Relaxed structures from a DFT study of an adlayer of CH3O on Si-terminated tetragonal WSi2(112)

They can include metastable forms and reference structures, such as a clean host or a free molecule. Learned potentials proposed many of the starting structures, and made any amorphous part.

A slab (C16H48O16Si60W24), relaxed in rev-vdW-DF2 with the first 48 atoms held:
164
Lattice="12.8777 0 0 -3.2607 9.6582 0 0 0 25" pbc="T T F"
Si 3.079 3.092 6
Si 9.518 3.092 6
Si -0.154 6.311 6
Si 6.285 6.311 6
Si 3.051 9.531 6
Si 9.49 9.531 6
Si 5.51 2.3 6.67
Si 11.949 2.3 6.67
Si 2.276 5.519 6.67
Si 8.715 5.519 6.67
Si -0.957 8.739 6.67
Si 5.482 8.739 6.67
W 1.479 1.485 7.322
W 7.918 1.485 7.322
W 4.685 4.705 7.322
W 11.124 4.705 7.322
W 1.451 7.924 7.322
W 7.89 7.924 7.322
Si 3.887 0.671 7.973
Si 10.326 0.671 7.973
Si 0.654 3.89 7.973
Si 7.093 3.89 7.973
Si 3.86 7.109 7.973
Si 10.299 7.109 7.973
Si 3.085 3.098 8.643
Si 9.524 3.098 8.643
Si -0.148 6.317 8.643
Si 6.29 6.317 8.643
Si 3.057 9.537 8.643
Si 9.496 9.537 8.643
W 5.493 2.283 9.294
W 11.932 2.283 9.294
W 2.26 5.503 9.294
W 8.699 5.503 9.294
W -0.973 8.722 9.294
W 5.465 8.722 9.294
Si 1.462 1.468 9.946
Si 7.901 1.468 9.946
Si 4.668 4.688 9.946
Si 11.107 4.688 9.946
Si 1.435 7.907 9.946
Si 7.874 7.907 9.946
Si 3.893 0.676 10.616
Si 10.332 0.676 10.616
Si 0.66 3.896 10.616
Si 7.099 3.896 10.616
Si 3.866 7.115 10.616
Si 10.304 7.115 10.616
W 3.085 3.088 11.215
W 3.048 9.515 11.239
W 9.471 9.537 11.229
W 9.51 3.092 11.259
W -0.145 6.299 11.263
W 6.274 6.299 11.273
Si 5.524 2.28 11.939
Si 11.906 2.282 11.934
Si -0.994 8.788 11.934
Si 2.266 5.492 12.004
Si 8.625 5.491 12.022
Si 5.55 8.666 12.034
Si 1.459 1.465 12.6
Si 7.98 1.562 12.622
Si 4.696 4.721 12.597
Si 11.13 4.688 12.632
Si 7.947 7.994 12.61
Si 1.496 7.986 12.676
W 3.872 0.75 13.122
W 0.653 3.845 13.127
W 10.328 7.157 13.109
W 10.384 0.747 13.228
W 7.03 3.884 13.296
W 3.892 7.105 13.377
Si 2.967 3.193 13.72
Si -0.134 6.64 13.688
Si 3.531 9.558 13.674
Si 9.229 9.233 14.329
Si 9.365 5.352 14.531
Si -0.361 2.001 14.551
Si 5.046 2.794 14.607
O 5.5 0.554 14.681
Si 5.814 5.59 14.739
Si 9.807 2.976 14.81
O 0.581 5.426 14.819
O 2.801 0.055 14.941
Si -1.31 8.22 14.91
O 6.162 9.527 15.032
O 8.055 2.815 15.054
Si 5.175 8.136 15.196
Si 2.543 6.195 15.308
H 1.43 8.485 15.42
H 2.402 1.942 15.616
O 6.526 7.059 15.602
H -1.316 5.59 15.669
C 1.929 9.367 15.806
C -0.345 5.174 15.934
C 2.326 0.921 15.976
O 2.962 4.746 15.958
O 8.897 8.869 15.976
H -0.436 4.101 16.053
O 9.423 5.875 16.128
H 1.283 0.697 16.168
H 10.661 1.013 16.195
O 4.631 2.419 16.221
H 1.448 3.439 16.216
O 5.479 4.9 16.249
C 9.773 0.402 16.304
O -0.353 1.968 16.284
H 6.536 3.287 16.312
H 2.857 9.098 16.3
C 7.585 3.067 16.372
H 4.527 0.239 16.475
O 10.189 3.192 16.497
O -1.417 7.855 16.521
H 8.924 0.984 16.673
O 1.848 6.895 16.685
H 8.07 3.943 16.813
C 2.187 3.971 16.82
H 0.042 5.683 16.818
H 8.085 7.401 16.842
O 4.541 8.299 16.753
H 2.918 0.806 16.891
C 7.13 6.922 16.916
H 7.753 2.186 17.004
H 6.738 9.257 17.003
H 7.262 5.863 17.119
H 2.835 3.239 17.316
C 9.196 9.133 17.313
H 0.5 0.032 17.47
H 5.874 1.362 17.532
C 5.105 2.147 17.512
C 5.019 5.257 17.523
C 9.772 5.656 17.458
C 0.058 2.327 17.576
H 1.668 4.555 17.588
H 10.758 5.186 17.555
H 4.676 6.295 17.553
H 0.293 8.455 17.554
H 6.481 7.371 17.671
C -0.732 8.109 17.72
H 11.646 0.039 17.803
H 1.117 2.085 17.76
C 10.099 2.775 17.832
H -0.091 3.397 17.786
H 4.197 4.604 17.832
H 9.307 8.198 17.878
H 10.414 1.733 17.99
H 5.529 3.027 18.014
H 9.041 5.025 17.994
H 9.813 6.618 17.985
H 4.253 1.796 18.129
C 2.042 6.779 18.074
C 4.544 8.766 18.081
H 9.079 2.869 18.243
H -0.519 1.773 18.326
H 5.832 5.136 18.266
H 2.954 6.235 18.34
H -0.698 7.177 18.307
H -1.267 8.86 18.328
H 3.659 9.403 18.256
H 5.436 9.353 18.345
H 10.749 3.401 18.462
H 1.191 6.254 18.547
H 2.092 7.785 18.523
H 4.486 7.912 18.777

A slab (C16H48O16Si60W24), relaxed in rev-vdW-DF2 with the first 48 atoms held:
164
Lattice="12.8777 0 0 -3.2607 9.6582 0 0 0 25" pbc="T T F"
Si 3.079 3.092 6
Si 9.518 3.092 6
Si -0.154 6.311 6
Si 6.285 6.311 6
Si 3.051 9.531 6
Si 9.49 9.531 6
Si 5.51 2.3 6.67
Si 11.949 2.3 6.67
Si 2.276 5.519 6.67
Si 8.715 5.519 6.67
Si -0.957 8.739 6.67
Si 5.482 8.739 6.67
W 1.479 1.485 7.322
W 7.918 1.485 7.322
W 4.685 4.705 7.322
W 11.124 4.705 7.322
W 1.451 7.924 7.322
W 7.89 7.924 7.322
Si 3.887 0.671 7.973
Si 10.326 0.671 7.973
Si 0.654 3.89 7.973
Si 7.093 3.89 7.973
Si 3.86 7.109 7.973
Si 10.299 7.109 7.973
Si 3.085 3.098 8.643
Si 9.524 3.098 8.643
Si -0.148 6.317 8.643
Si 6.29 6.317 8.643
Si 3.057 9.537 8.643
Si 9.496 9.537 8.643
W 5.493 2.283 9.294
W 11.932 2.283 9.294
W 2.26 5.503 9.294
W 8.699 5.503 9.294
W -0.973 8.722 9.294
W 5.465 8.722 9.294
Si 1.462 1.468 9.946
Si 7.901 1.468 9.946
Si 4.668 4.688 9.946
Si 11.107 4.688 9.946
Si 1.435 7.907 9.946
Si 7.874 7.907 9.946
Si 3.893 0.676 10.616
Si 10.332 0.676 10.616
Si 0.66 3.896 10.616
Si 7.099 3.896 10.616
Si 3.866 7.115 10.616
Si 10.304 7.115 10.616
W 6.29 6.317 11.226
W 9.474 9.522 11.236
W 3.095 3.087 11.257
W 9.531 3.097 11.261
W -0.157 6.32 11.296
W 3.03 9.539 11.26
Si 11.896 2.327 11.933
Si -1.035 8.832 11.878
Si 5.453 2.264 12.031
Si 2.283 5.464 11.992
Si 5.553 8.688 12.019
Si 8.638 5.433 12.121
Si 4.749 4.734 12.433
Si 1.685 7.876 12.521
Si 1.445 1.481 12.626
Si 7.921 1.599 12.637
Si 11.229 4.709 12.632
Si 7.92 7.933 12.584
W 0.726 3.836 13.128
W 3.784 0.646 13.22
W 10.339 0.752 13.202
W 6.934 3.92 13.237
W 3.935 7.103 13.248
W 10.309 7.158 13.332
Si -0.174 7.361 13.628
Si 3.527 9.502 13.741
Si 9.43 9.52 13.745
Si 3.044 2.997 13.86
Si -0.46 2.1 14.554
O 5.365 0.311 14.669
Si 9.611 2.78 14.809
Si 9.995 5.208 14.816
Si 4.707 4.374 14.905
O 1.133 5.334 14.852
O 7.85 3.165 15.007
O 6.433 9.237 15.049
Si 2.661 6.175 15.068
Si 5.475 7.77 15.097
O 2.574 0.098 15.199
O 6.639 6.553 15.294
H 6.069 2.206 15.427
Si -1.681 8.319 15.528
H 8.285 8.479 15.563
C 7.073 2.292 15.843
H -0.497 4.535 15.784
H 7.54 1.297 15.872
C 0.53 4.778 16.049
H 1.253 8.616 15.983
C 7.51 9.11 16.001
C 2.038 9.376 15.984
H 3.528 1.673 16.127
H 11.148 0.445 16.23
O -0.271 1.88 16.211
H 2.998 8.893 16.19
C 2.648 1.047 16.284
H 1.746 1.665 16.303
H 1.104 3.89 16.321
O 9.772 2.255 16.432
O 10.27 5.016 16.469
C 7.275 6.201 16.508
H 8.286 6.628 16.539
O -0.579 7.442 16.482
H 7.351 5.101 16.553
O 2.434 6.498 16.646
H 5.106 0.51 16.714
O 4.882 7.976 16.666
O -2.758 8.831 16.691
H 7.026 2.708 16.847
H 0.543 5.503 16.861
H 7.169 8.628 16.923
H 8.804 0.224 17.2
H 2.76 0.522 17.244
H -1.014 3.476 17.344
C -0.522 2.501 17.445
Si 4.495 3.893 17.39
H 6.696 6.55 17.377
H 8.605 3.643 17.486
H 10.156 6.81 17.505
C 9.253 2.77 17.64
C 5.051 8.998 17.624
C 10.25 5.737 17.674
O 5.13 2.402 17.828
O 2.894 3.843 17.838
C -0.224 7.694 17.827
H 0.591 8.431 17.901
H 0.433 2.624 17.982
C 2.797 6.833 17.956
C -3.007 9.185 18.025
H 4.068 9.312 18.018
H 11.7 1.863 18.055
H 2.642 7.91 18.123
H 8.863 9.616 18.096
H 8.668 1.988 18.159
H -1.699 5.536 18.234
H 3.839 6.59 18.174
H 10.066 3.08 18.314
H 9.401 5.397 18.295
H 0.136 6.758 18.281
H 0.972 0.274 18.405
H -1.06 8.051 18.436
O 5.21 4.946 18.472
H 5.65 8.629 18.48
H 2.14 6.293 18.654
H 9.89 8.307 18.697
H 3.943 1.17 19.026
C 4.888 1.74 19.06
H 6.824 3.766 19.113
H 5.715 1.032 19.238
C 2.423 3.833 19.179
H 1.434 4.317 19.208
H 7.034 5.538 19.239
C 6.308 4.714 19.337
H 2.307 2.8 19.548
H 4.842 2.437 19.914
H 3.101 4.381 19.855
H 5.957 4.685 20.384
